Relaxed point defects in Rh3Ti4 (I4/mmm)

Each is one defect in a periodic cell, named by the atoms that it adds and removes. Nearby atoms may have rearranged, and its site needn't be the most stable one. Unless it was free, the lattice is the bulk crystal's, which may come from another functional.

One Rh vacancy (Rh26Ti36), relaxed in r2SCAN:
62
Lattice="9.3197 0 0 -4.6599 -4.6599 10.8677 0 -18.6394 21.7354" pbc="T T T"
Rh 3.129 0 0
Rh 6.19 0 0
Ti 0 -3.103 6.28
Ti 3.108 -3.108 6.279
Ti 6.212 -3.108 6.279
Rh 4.66 -4.66 7.84
Rh -1.545 -4.66 7.85
Rh 1.545 -4.66 7.85
Ti 0 -6.225 9.338
Ti 3.157 -6.162 9.39
Ti 6.162 -6.162 9.39
Rh 4.66 -7.789 10.868
Rh -1.57 -7.749 10.868
Rh 1.57 -7.749 10.868
Ti -3.157 -6.162 12.346
Ti 3.157 -6.162 12.346
Ti 0 -9.32 12.384
Ti 3.094 -9.32 12.397
Ti 6.225 -9.32 12.397
Ti 0 -6.225 12.397
Rh 1.573 -10.893 13.873
Rh 4.66 -10.864 13.885
Rh 7.746 -10.893 13.873
Rh 4.66 -7.775 13.885
Rh -1.573 -7.746 13.873
Rh 1.573 -7.746 13.873
Ti 0 -9.32 15.432
Ti 0 -12.423 15.456
Ti 3.108 -12.428 15.457
Ti 6.212 -12.428 15.457
Ti -3.103 -9.32 15.456
Ti 3.103 -9.32 15.456
Ti 1.556 -13.98 17.147
Ti 7.763 -13.98 17.147
Ti -1.552 -10.871 17.146
Ti 1.552 -10.871 17.146
Ti 4.66 -10.876 17.147
Ti 4.66 -13.98 17.171
Rh 3.087 -15.553 18.73
Rh 6.233 -15.553 18.73
Rh 0 -15.524 18.718
Rh -3.087 -12.406 18.73
Rh 0 -12.435 18.718
Rh 3.087 -12.406 18.73
Ti 4.66 -17.074 20.206
Ti -1.565 -13.98 20.206
Ti 1.565 -13.98 20.206
Ti 4.66 -13.98 20.219
Ti 1.503 -17.137 20.258
Ti 7.817 -17.137 20.258
Rh -3.089 -15.55 21.735
Rh 0 -15.51 21.735
Rh 3.089 -15.55 21.735
Ti -1.503 -17.137 23.213
Ti 1.503 -17.137 23.213
Ti 4.66 -17.074 23.265
Rh 0 -18.639 24.763
Rh 3.115 -18.639 24.753
Rh 6.204 -18.639 24.753
Ti -1.552 -20.191 26.324
Ti 1.552 -20.191 26.324
Ti 4.66 -20.196 26.323
